Relaxed structures from a DFT study of Rh on Cu's site at the 1/2⟨110⟩ edge dislocation in Cu (Fm-3m)

They can include metastable forms and reference structures, such as a clean host or a free molecule. Learned potentials proposed many of the starting structures, and made any amorphous part.

The defect in the dipole's cell (Cu743Rh), relaxed in PBEsol with the first 506 atoms held:
744
Lattice="39.2928 0 0 0.0652 24.6673 2.1821 0 0 8.7284" pbc="T T T"
Cu 5.089 1.185 0.643
Cu 7.713 1.241 0.63
Cu 12.999 1.242 0.629
Cu 15.63 1.194 0.639
Cu 10.354 1.254 0.627
Cu 18.799 7.198 0.646
Cu 23.487 0.863 0.704
Cu 20.872 0.974 0.684
Cu 18.251 1.096 0.66
Cu 4.413 7.314 0.707
Cu 16.393 7.328 0.745
Cu 6.801 7.376 0.841
Cu 14.007 7.36 0.882
Cu 9.194 7.347 0.952
Cu 11.606 7.337 0.968
Cu 11.69 3.262 1.247
Cu 1.09 3.043 1.344
Cu 19.637 3.057 1.338
Cu 3.714 3.163 1.313
Cu 6.355 3.248 1.277
Cu 14.358 3.248 1.267
Cu 17.007 3.177 1.303
Cu 9.016 3.266 1.251
Cu 25.071 9.005 1.345
Cu 27.552 8.967 1.328
Cu 30.038 8.955 1.322
Cu 32.524 8.962 1.328
Cu 35.009 8.998 1.342
Cu 27.433 2.8 1.384
Cu 22.25 2.94 1.364
Cu 24.846 2.852 1.379
Cu 22.6 9.085 1.366
Cu 37.483 9.075 1.36
Cu 0.648 9.191 1.385
Cu 20.147 9.207 1.397
Cu 3.089 9.328 1.43
Cu 17.708 9.346 1.448
Cu 22.742 15.31 1.433
Cu 5.526 9.432 1.498
Cu 15.269 9.433 1.52
Cu 20.303 15.45 1.482
Cu 5.437 15.64 1.531
Cu 15.375 15.643 1.532
Cu 17.848 15.568 1.511
Cu 7.921 15.679 1.546
Cu 12.893 15.679 1.548
Cu 10.399 9.442 1.607
Cu 12.832 9.444 1.587
Cu 7.966 9.455 1.571
Cu 10.407 15.689 1.554
Cu 10.356 5.27 1.825
Cu 13.034 5.269 1.841
Cu 4.961 5.233 1.935
Cu 15.742 5.24 1.909
Cu 7.671 5.276 1.856
Cu 21.044 5.02 2.031
Cu 38.989 5.01 2.039
Cu 2.3 5.124 2.001
Cu 18.425 5.138 1.986
Cu 28.745 4.833 2.072
Cu 31.298 4.831 2.073
Cu 23.625 4.925 2.056
Cu 26.189 4.862 2.068
Cu 33.853 4.858 2.071
Cu 36.414 4.918 2.061
Cu 23.883 11.112 2.106
Cu 26.346 11.054 2.075
Cu 21.429 11.22 2.137
Cu 24.061 17.325 2.143
Cu 1.818 11.341 2.164
Cu 18.982 11.357 2.171
Cu 4.266 11.46 2.203
Cu 6.72 11.522 2.248
Cu 16.533 11.468 2.212
Cu 21.652 17.459 2.234
Cu 24.803 23.457 2.235
Cu 22.181 23.559 2.213
Cu 19.561 23.681 2.189
Cu 3.9 23.779 2.171
Cu 16.947 23.789 2.17
Cu 6.506 23.856 2.16
Cu 9.114 23.892 2.158
Cu 11.727 23.894 2.159
Cu 14.338 23.862 2.16
Cu 9.175 11.532 2.286
Cu 11.625 11.528 2.291
Cu 14.078 11.518 2.26
Cu 19.193 17.585 2.266
Cu 6.636 17.729 2.274
Cu 14.188 17.732 2.275
Cu 16.699 17.677 2.273
Cu 9.154 17.755 2.276
Cu 11.671 17.755 2.277
Cu 3.779 1.138 2.835
Cu 6.399 1.22 2.817
Cu 14.316 1.224 2.814
Cu 16.941 1.15 2.831
Cu 9.031 1.251 2.81
Cu 11.678 1.251 2.809
Cu 24.998 6.94 2.784
Cu 27.512 6.899 2.781
Cu 30.03 6.886 2.78
Cu 32.547 6.896 2.782
Cu 35.064 6.934 2.784
Cu 22.495 7.017 2.787
Cu 37.572 7.008 2.784
Cu 0.765 7.115 2.794
Cu 20.02 7.13 2.805
Cu 3.209 7.248 2.841
Cu 25.143 13.148 2.826
Cu 24.791 0.82 2.893
Cu 22.18 0.915 2.877
Cu 19.562 1.036 2.854
Cu 17.591 7.269 2.869
Cu 22.69 13.235 2.871
Cu 20.244 13.369 2.907
Cu 3.01 13.484 2.937
Cu 17.794 13.494 2.938
Cu 5.608 7.36 2.953
Cu 15.2 7.36 2.996
Cu 5.47 13.57 2.965
Cu 7.936 13.607 2.993
Cu 10.403 13.612 3.007
Cu 12.869 13.604 2.997
Cu 15.334 13.572 2.97
Cu 20.692 19.578 3.042
Cu 18.099 19.684 3.009
Cu 5.306 19.753 2.991
Cu 7.864 19.8 2.985
Cu 10.417 19.815 2.985
Cu 12.971 19.803 2.987
Cu 15.529 19.76 2.993
Cu 12.81 7.347 3.118
Cu 7.995 7.365 3.088
Cu 23.334 19.458 3.099
Cu 10.399 7.336 3.155
Cu 7.683 3.263 3.444
Cu 10.353 3.264 3.428
Cu 13.026 3.259 3.437
Cu 20.946 2.996 3.534
Cu 2.4 3.104 3.512
Cu 18.324 3.12 3.504
Cu 5.032 3.214 3.477
Cu 15.685 3.222 3.467
Cu 23.833 9.04 3.537
Cu 26.311 8.982 3.518
Cu 28.795 8.958 3.506
Cu 31.281 8.956 3.506
Cu 33.767 8.975 3.517
Cu 36.248 9.031 3.533
Cu 26.14 2.821 3.565
Cu 23.549 2.892 3.555
Cu 21.371 9.142 3.562
Cu 38.715 9.129 3.553
Cu 1.87 9.259 3.587
Cu 18.926 9.278 3.602
Cu 4.307 9.389 3.643
Cu 23.96 15.253 3.582
Cu 21.523 15.38 3.643
Cu 14.05 9.445 3.74
Cu 16.489 9.4 3.664
Cu 6.747 9.452 3.719
Cu 19.077 15.513 3.68
Cu 4.199 15.605 3.705
Cu 16.613 15.611 3.704
Cu 6.678 15.664 3.721
Cu 9.164 15.687 3.733
Cu 11.65 15.686 3.735
Cu 14.135 15.665 3.723
Cu 22.108 21.536 3.732
Cu 19.487 21.659 3.703
Cu 6.545 21.821 3.673
Cu 14.296 21.827 3.674
Cu 16.885 21.76 3.683
Cu 9.128 21.856 3.671
Cu 11.711 21.858 3.672
Cu 9.183 9.448 3.778
Cu 11.615 9.441 3.786
Cu 9.018 5.274 4.016
Cu 11.693 5.269 4.009
Cu 17.093 5.196 4.133
Cu 6.315 5.265 4.074
Cu 14.385 5.262 4.051
Cu 24.909 4.889 4.246
Cu 35.132 4.884 4.25
Cu 22.338 4.968 4.228
Cu 37.699 4.961 4.234
Cu 0.993 5.065 4.204
Cu 19.741 5.077 4.194
Cu 3.622 5.183 4.154
Cu 27.579 11.041 4.244
Cu 27.468 4.844 4.253
Cu 30.021 4.828 4.255
Cu 32.575 4.841 4.255
Cu 25.114 11.077 4.273
Cu 22.654 11.16 4.304
Cu 20.205 11.288 4.336
Cu 5.203 23.822 4.347
Cu 15.642 23.831 4.346
Cu 7.809 23.879 4.34
Cu 10.42 23.897 4.341
Cu 13.033 23.882 4.341
Cu 3.041 11.406 4.365
Cu 17.758 11.419 4.373
Cu 5.492 11.499 4.407
Cu 15.305 11.501 4.418
Cu 22.862 17.388 4.38
Cu 20.428 17.526 4.438
Cu 23.492 23.503 4.407
Cu 20.87 23.62 4.383
Cu 18.253 23.739 4.361
Cu 7.948 11.531 4.452
Cu 10.4 11.53 4.475
Cu 12.851 11.526 4.461
Cu 17.949 17.636 4.453
Cu 5.379 17.704 4.455
Cu 7.895 17.745 4.457
Cu 12.93 17.747 4.459
Cu 15.445 17.709 4.456
Cu 10.413 17.758 4.459
Cu 20.872 0.974 5.048
Cu 18.251 1.096 5.024
Cu 5.089 1.185 5.007
Cu 7.713 1.241 4.994
Cu 12.999 1.242 4.993
Cu 15.63 1.194 5.003
Cu 10.354 1.254 4.991
Cu 26.254 6.915 4.964
Cu 28.771 6.889 4.962
Cu 31.288 6.888 4.963
Cu 33.806 6.911 4.966
Cu 23.744 6.974 4.967
Cu 36.32 6.966 4.966
Cu 21.253 7.069 4.975
Cu 38.819 7.058 4.969
Cu 1.993 7.179 4.992
Cu 18.799 7.198 5.011
Cu 23.916 13.183 5.031
Cu 23.487 0.863 5.068
Cu 4.413 7.314 5.071
Cu 16.393 7.328 5.109
Cu 21.467 13.3 5.072
Cu 19.02 13.436 5.105
Cu 4.239 13.533 5.133
Cu 16.565 13.54 5.136
Cu 6.801 7.376 5.206
Cu 14.007 7.36 5.246
Cu 6.703 13.594 5.162
Cu 9.17 13.612 5.185
Cu 11.636 13.61 5.187
Cu 14.101 13.593 5.167
Cu 22.005 19.517 5.248
Cu 19.391 19.634 5.205
Cu 16.812 19.727 5.182
Cu 6.586 19.781 5.169
Cu 9.141 19.811 5.166
Cu 11.694 19.812 5.167
Cu 14.249 19.785 5.171
Cu 9.194 7.347 5.316
Cu 11.606 7.337 5.332
Cu 6.355 3.248 5.641
Cu 14.358 3.248 5.632
Cu 9.016 3.266 5.615
Cu 11.69 3.262 5.612
Cu 27.433 2.8 5.749
Cu 22.25 2.94 5.728
Cu 24.846 2.852 5.743
Cu 1.09 3.043 5.708
Cu 19.637 3.057 5.702
Cu 3.714 3.163 5.677
Cu 17.007 3.177 5.668
Cu 25.071 9.005 5.709
Cu 27.552 8.967 5.693
Cu 30.038 8.955 5.686
Cu 32.524 8.962 5.692
Cu 35.009 8.998 5.707
Cu 22.6 9.085 5.73
Cu 37.483 9.075 5.724
Cu 0.648 9.191 5.75
Cu 20.147 9.207 5.761
Cu 3.089 9.328 5.794
Cu 17.708 9.346 5.812
Cu 22.742 15.31 5.798
Cu 20.303 15.45 5.846
Cu 5.526 9.432 5.862
Cu 15.269 9.433 5.884
Cu 7.966 9.455 5.936
Cu 5.437 15.64 5.896
Cu 15.375 15.643 5.896
Cu 17.848 15.568 5.875
Cu 7.921 15.679 5.91
Cu 10.407 15.689 5.918
Cu 12.893 15.679 5.912
Cu 23.424 21.477 5.933
Cu 20.795 21.598 5.898
Cu 18.184 21.713 5.874
Cu 5.251 21.791 5.859
Cu 7.837 21.843 5.854
Cu 13.003 21.847 5.855
Cu 15.589 21.798 5.86
Cu 10.42 21.861 5.854
Cu 10.399 9.442 5.971
Cu 12.832 9.444 5.951
Cu 7.671 5.276 6.22
Cu 10.356 5.27 6.189
Cu 13.034 5.268 6.205
Cu 18.425 5.138 6.35
Cu 4.961 5.233 6.299
Cu 15.742 5.24 6.273
Cu 28.745 4.833 6.436
Cu 31.298 4.831 6.437
Cu 23.625 4.925 6.421
Cu 26.189 4.862 6.432
Cu 33.853 4.858 6.435
Cu 36.414 4.918 6.425
Cu 21.044 5.02 6.395
Cu 38.989 5.01 6.403
Cu 2.3 5.124 6.365
Cu 26.346 11.054 6.439
Cu 23.883 11.112 6.471
Cu 21.429 11.22 6.501
Cu 1.818 11.341 6.528
Cu 18.982 11.357 6.535
Cu 24.061 17.325 6.507
Cu 3.9 23.779 6.536
Cu 16.947 23.789 6.534
Cu 6.506 23.856 6.524
Cu 9.114 23.892 6.523
Cu 11.727 23.894 6.523
Cu 14.338 23.862 6.525
Cu 4.266 11.46 6.567
Cu 6.72 11.522 6.612
Cu 9.175 11.532 6.65
Cu 14.078 11.518 6.624
Cu 16.533 11.468 6.577
Cu 21.652 17.459 6.599
Cu 19.193 17.585 6.631
Cu 6.636 17.729 6.638
Cu 14.188 17.732 6.639
Cu 16.699 17.677 6.637
Cu 9.154 17.755 6.641
Cu 11.671 17.755 6.642
Cu 24.803 23.457 6.599
Cu 22.181 23.559 6.577
Cu 19.561 23.681 6.553
Cu 11.625 11.528 6.655
Cu 24.998 6.94 7.148
Cu 27.512 6.899 7.145
Cu 30.03 6.886 7.144
Cu 32.547 6.896 7.146
Cu 35.064 6.934 7.148
Cu 37.572 7.008 7.148
Cu 22.18 0.915 7.241
Cu 19.562 1.036 7.218
Cu 3.779 1.138 7.199
Cu 6.399 1.22 7.181
Cu 14.316 1.224 7.178
Cu 16.941 1.15 7.195
Cu 9.031 1.251 7.173
Cu 11.678 1.251 7.173
Cu 22.495 7.017 7.151
Cu 0.765 7.115 7.157
Cu 20.02 7.13 7.168
Cu 3.209 7.248 7.204
Cu 17.591 7.269 7.233
Cu 25.143 13.148 7.19
Cu 22.69 13.235 7.235
Cu 24.791 0.82 7.256
Cu 5.608 7.36 7.316
Cu 20.244 13.369 7.271
Cu 3.01 13.484 7.302
Cu 17.794 13.494 7.303
Cu 5.47 13.57 7.33
Cu 15.334 13.572 7.334
Cu 7.864 19.8 7.349
Cu 10.417 19.815 7.349
Cu 15.2 7.36 7.36
Cu 7.936 13.607 7.357
Cu 10.403 13.612 7.371
Cu 12.869 13.604 7.362
Cu 20.692 19.578 7.406
Cu 18.099 19.684 7.374
Cu 5.306 19.753 7.355
Cu 12.971 19.803 7.351
Cu 15.529 19.76 7.357
Cu 10.399 7.336 7.519
Cu 12.809 7.347 7.482
Cu 7.995 7.365 7.452
Cu 23.334 19.458 7.463
Cu 5.032 3.214 7.841
Cu 15.685 3.222 7.83
Cu 7.683 3.263 7.808
Cu 10.353 3.264 7.792
Cu 13.026 3.259 7.801
Cu 26.14 2.821 7.929
Cu 23.549 2.892 7.919
Cu 20.946 2.996 7.898
Cu 2.4 3.104 7.875
Cu 18.324 3.12 7.868
Cu 23.833 9.04 7.901
Cu 26.311 8.982 7.882
Cu 28.795 8.958 7.869
Cu 31.281 8.956 7.869
Cu 33.767 8.975 7.881
Cu 36.248 9.031 7.896
Cu 21.371 9.142 7.926
Cu 38.715 9.129 7.917
Cu 23.96 15.253 7.947
Cu 1.87 9.259 7.951
Cu 18.926 9.278 7.965
Cu 4.307 9.389 8.007
Cu 16.489 9.4 8.028
Cu 21.523 15.379 8.007
Cu 19.077 15.513 8.045
Cu 6.545 21.821 8.037
Cu 14.296 21.827 8.038
Cu 16.885 21.76 8.048
Cu 9.128 21.856 8.036
Cu 11.711 21.858 8.036
Cu 9.183 9.448 8.142
Cu 14.05 9.445 8.104
Cu 6.747 9.452 8.083
Cu 4.199 15.605 8.07
Cu 16.613 15.611 8.069
Cu 6.678 15.664 8.086
Cu 9.164 15.687 8.098
Cu 11.65 15.686 8.099
Cu 14.135 15.665 8.088
Cu 22.108 21.536 8.097
Cu 19.487 21.659 8.067
Cu 11.615 9.441 8.15
Cu 6.315 5.265 8.438
Cu 9.018 5.274 8.38
Cu 11.693 5.269 8.373
Cu 14.385 5.262 8.414
Cu 3.622 5.183 8.518
Cu 17.093 5.196 8.497
Cu 27.468 4.844 8.616
Cu 30.021 4.828 8.618
Cu 32.575 4.841 8.619
Cu 24.909 4.889 8.609
Cu 35.132 4.884 8.613
Cu 22.338 4.968 8.592
Cu 37.699 4.961 8.597
Cu 0.993 5.065 8.568
Cu 19.741 5.077 8.558
Cu 27.579 11.041 8.608
Cu 25.114 11.077 8.637
Cu 22.654 11.16 8.668
Cu 20.205 11.288 8.699
Cu 3.041 11.406 8.729
Cu 17.758 11.419 8.737
Cu 22.862 17.388 8.744
Cu 20.87 23.62 8.748
Cu 18.253 23.739 8.725
Cu 5.203 23.822 8.711
Cu 15.642 23.831 8.711
Cu 7.809 23.879 8.705
Cu 10.42 23.897 8.706
Cu 13.033 23.882 8.706
Cu 5.492 11.499 8.771
Cu 7.948 11.531 8.816
Cu 10.4 11.53 8.839
Cu 12.851 11.526 8.825
Cu 15.305 11.501 8.782
Cu 20.428 17.526 8.803
Cu 17.949 17.636 8.818
Cu 5.379 17.704 8.82
Cu 7.895 17.745 8.822
Cu 12.93 17.747 8.823
Cu 15.445 17.709 8.821
Cu 10.413 17.758 8.824
Cu 23.492 23.503 8.771
Cu 26.254 6.915 9.328
Cu 28.771 6.889 9.326
Cu 31.288 6.888 9.327
Cu 33.806 6.911 9.329
Cu 23.744 6.974 9.331
Cu 36.32 6.966 9.33
Cu 21.253 7.069 9.338
Cu 38.819 7.058 9.332
Cu 1.993 7.179 9.356
Cu 23.916 13.183 9.396
Cu 21.467 13.3 9.436
Cu 19.02 13.436 9.47
Cu 4.239 13.533 9.498
Cu 16.565 13.54 9.501
Cu 6.703 13.594 9.527
Cu 9.17 13.612 9.549
Cu 14.101 13.593 9.532
Cu 16.812 19.727 9.546
Cu 6.586 19.781 9.534
Cu 9.141 19.811 9.531
Cu 11.694 19.812 9.532
Cu 14.249 19.785 9.536
Cu 11.636 13.61 9.552
Cu 22.005 19.517 9.613
Cu 19.391 19.634 9.57
Cu 18.184 21.713 10.239
Cu 5.251 21.791 10.224
Cu 7.837 21.843 10.218
Cu 13.003 21.847 10.22
Cu 15.589 21.798 10.224
Cu 10.42 21.861 10.219
Cu 23.424 21.477 10.297
Cu 20.795 21.598 10.263
Cu 26.096 0.787 0.714
Cu 28.708 0.75 0.714
Cu 31.319 0.752 0.715
Cu 33.928 0.786 0.713
Cu 36.536 0.86 0.703
Cu 39.146 0.965 0.685
Cu 2.471 1.083 0.664
Cu 30.016 2.784 1.384
Cu 32.599 2.798 1.385
Cu 35.184 2.848 1.38
Cu 37.777 2.933 1.366
Cu 25.179 15.216 1.362
Cu 34.923 15.193 1.373
Cu 37.356 15.313 1.446
Cu 0.506 15.442 1.489
Cu 2.963 15.559 1.514
Cu 28.842 17.306 1.913
Cu 31.249 17.3 1.917
Cu 33.629 17.209 2.012
Cu 26.446 17.282 2.005
Cu 28.811 11.034 2.053
Cu 31.276 11.029 2.055
Cu 33.744 11.043 2.077
Cu 36.21 11.1 2.105
Cu 38.666 11.208 2.132
Cu 36.016 17.339 2.174
Cu 38.447 17.456 2.248
Cu 27.433 23.404 2.245
Cu 30.08 23.388 2.245
Cu 32.718 23.404 2.241
Cu 35.348 23.459 2.229
Cu 37.966 23.555 2.211
Cu 1.29 23.671 2.19
Cu 1.624 17.575 2.269
Cu 4.123 17.669 2.273
Cu 27.597 13.119 2.782
Cu 30.048 13.114 2.765
Cu 32.498 13.105 2.787
Cu 34.956 13.131 2.831
Cu 27.399 0.766 2.897
Cu 30.01 0.75 2.898
Cu 32.625 0.763 2.897
Cu 35.232 0.817 2.891
Cu 37.843 0.912 2.878
Cu 1.163 1.025 2.858
Cu 37.409 13.225 2.872
Cu 0.561 13.36 2.908
Cu 0.153 19.569 3.037
Cu 2.74 19.673 3.007
Cu 36.827 19.464 3.085
Cu 26.04 19.385 3.182
Cu 28.74 19.376 3.227
Cu 31.412 19.375 3.222
Rh 34.123 19.358 3.168
Cu 39.079 2.987 3.539
Cu 26.399 15.2 3.506
Cu 28.834 15.203 3.456
Cu 31.266 15.198 3.459
Cu 33.7 15.173 3.519
Cu 28.723 2.789 3.567
Cu 31.308 2.785 3.568
Cu 33.891 2.818 3.565
Cu 36.478 2.885 3.557
Cu 36.145 15.237 3.593
Cu 38.578 15.376 3.651
Cu 1.733 15.504 3.686
Cu 38.047 21.538 3.729
Cu 1.363 21.65 3.704
Cu 3.959 21.751 3.683
Cu 24.743 21.429 3.769
Cu 27.401 21.386 3.8
Cu 30.07 21.385 3.808
Cu 32.73 21.403 3.801
Cu 35.426 21.452 3.768
Cu 27.642 17.295 4.129
Cu 30.052 17.308 4.084
Cu 32.463 17.286 4.144
Cu 30.044 11.031 4.232
Cu 32.51 11.033 4.246
Cu 34.978 11.065 4.273
Cu 37.44 11.149 4.299
Cu 0.596 11.275 4.33
Cu 34.848 17.23 4.31
Cu 25.254 17.288 4.257
Cu 37.238 17.389 4.399
Cu 0.387 17.519 4.444
Cu 26.115 23.425 4.423
Cu 28.75 23.397 4.429
Cu 31.393 23.399 4.43
Cu 34.035 23.426 4.419
Cu 36.664 23.508 4.406
Cu 39.279 23.615 4.384
Cu 2.598 23.728 4.362
Cu 2.87 17.627 4.454
Cu 39.147 0.964 5.05
Cu 2.471 1.084 5.029
Cu 26.37 13.128 4.984
Cu 28.823 13.116 4.95
Cu 31.273 13.11 4.953
Cu 33.727 13.112 4.991
Cu 36.184 13.168 5.035
Cu 31.322 0.747 5.079
Cu 26.095 0.788 5.079
Cu 28.705 0.752 5.08
Cu 33.929 0.783 5.076
Cu 36.534 0.856 5.067
Cu 38.631 13.292 5.073
Cu 1.785 13.424 5.106
Cu 38.152 19.512 5.24
Cu 1.456 19.624 5.202
Cu 4.027 19.717 5.18
Cu 24.678 19.411 5.322
Cu 35.506 19.394 5.32
Cu 27.387 19.376 5.393
Cu 30.062 19.374 5.414
Cu 32.735 19.37 5.403
Cu 30.049 15.202 5.63
Cu 30.017 2.782 5.749
Cu 32.599 2.797 5.749
Cu 35.184 2.847 5.744
Cu 37.776 2.932 5.73
Cu 25.179 15.216 5.726
Cu 27.617 15.199 5.656
Cu 32.482 15.188 5.664
Cu 34.924 15.19 5.747
Cu 37.36 15.306 5.807
Cu 0.507 15.442 5.852
Cu 2.964 15.559 5.879
Cu 34.084 21.383 5.948
Cu 36.732 21.474 5.927
Cu 0.059 21.593 5.9
Cu 2.662 21.704 5.874
Cu 26.069 21.399 5.968
Cu 28.735 21.383 5.991
Cu 31.402 21.383 5.989
Cu 28.842 17.305 6.275
Cu 31.252 17.296 6.281
Cu 28.811 11.034 6.417
Cu 31.277 11.031 6.419
Cu 33.744 11.044 6.441
Cu 26.446 17.282 6.369
Cu 33.646 17.264 6.397
Cu 36.21 11.1 6.469
Cu 38.665 11.209 6.496
Cu 36.038 17.314 6.541
Cu 38.454 17.455 6.61
Cu 1.626 17.576 6.635
Cu 4.123 17.669 6.637
Cu 27.43 23.406 6.61
Cu 30.073 23.393 6.612
Cu 32.723 23.396 6.603
Cu 35.346 23.45 6.59
Cu 37.968 23.554 6.576
Cu 1.293 23.672 6.556
Cu 27.596 13.118 7.146
Cu 30.047 13.113 7.127
Cu 37.84 0.908 7.241
Cu 1.162 1.024 7.222
Cu 32.5 13.11 7.151
Cu 34.957 13.133 7.198
Cu 37.408 13.229 7.237
Cu 30.014 0.745 7.26
Cu 27.4 0.764 7.261
Cu 32.625 0.762 7.259
Cu 35.231 0.816 7.254
Cu 0.561 13.359 7.272
Cu 0.159 19.57 7.401
Cu 2.742 19.674 7.372
Cu 26.037 19.384 7.546
Cu 34.126 19.375 7.52
Cu 36.828 19.452 7.451
Cu 28.729 19.375 7.593
Cu 31.405 19.367 7.585
Cu 28.831 15.201 7.819
Cu 31.261 15.19 7.821
Cu 28.725 2.787 7.93
Cu 31.308 2.785 7.931
Cu 33.891 2.818 7.929
Cu 36.479 2.885 7.92
Cu 39.078 2.986 7.902
Cu 26.399 15.2 7.871
Cu 33.701 15.185 7.883
Cu 36.142 15.244 7.962
Cu 38.578 15.375 8.015
Cu 3.958 21.751 8.049
Cu 1.732 15.505 8.05
Cu 24.745 21.429 8.134
Cu 32.752 21.374 8.147
Cu 35.407 21.426 8.116
Cu 38.039 21.531 8.095
Cu 1.362 21.651 8.068
Cu 27.4 21.387 8.164
Cu 30.074 21.379 8.175
Cu 30.045 17.306 8.448
Cu 27.64 17.294 8.494
Cu 32.446 17.267 8.503
Cu 30.042 11.029 8.596
Cu 32.51 11.032 8.609
Cu 34.979 11.064 8.637
Cu 25.253 17.288 8.622
Cu 34.836 17.276 8.648
Cu 37.44 11.15 8.664
Cu 0.596 11.276 8.694
Cu 39.276 23.612 8.747
Cu 2.597 23.728 8.727
Cu 37.235 17.386 8.766
Cu 0.385 17.519 8.81
Cu 2.872 17.626 8.819
Cu 26.115 23.426 8.788
Cu 28.752 23.394 8.793
Cu 31.403 23.388 8.79
Cu 34.035 23.42 8.781
Cu 36.655 23.499 8.766
Cu 26.37 13.128 9.349
Cu 28.822 13.116 9.315
Cu 31.27 13.103 9.316
Cu 33.728 13.109 9.353
Cu 36.185 13.17 9.4
Cu 38.631 13.294 9.438
Cu 1.784 13.424 9.47
Cu 4.026 19.718 9.544
Cu 35.496 19.412 9.645
Cu 38.145 19.512 9.604
Cu 1.453 19.624 9.567
Cu 24.68 19.412 9.687
Cu 32.757 19.354 9.719
Cu 27.39 19.376 9.759
Cu 30.071 19.374 9.776
Cu 27.617 15.199 10.021
Cu 30.048 15.202 9.996
Cu 32.475 15.167 10.023
Cu 2.659 21.703 10.24
Cu 26.072 21.399 10.334
Cu 31.419 21.373 10.345
Cu 34.081 21.404 10.313
Cu 36.727 21.479 10.287
Cu 0.055 21.591 10.262
Cu 28.739 21.382 10.354
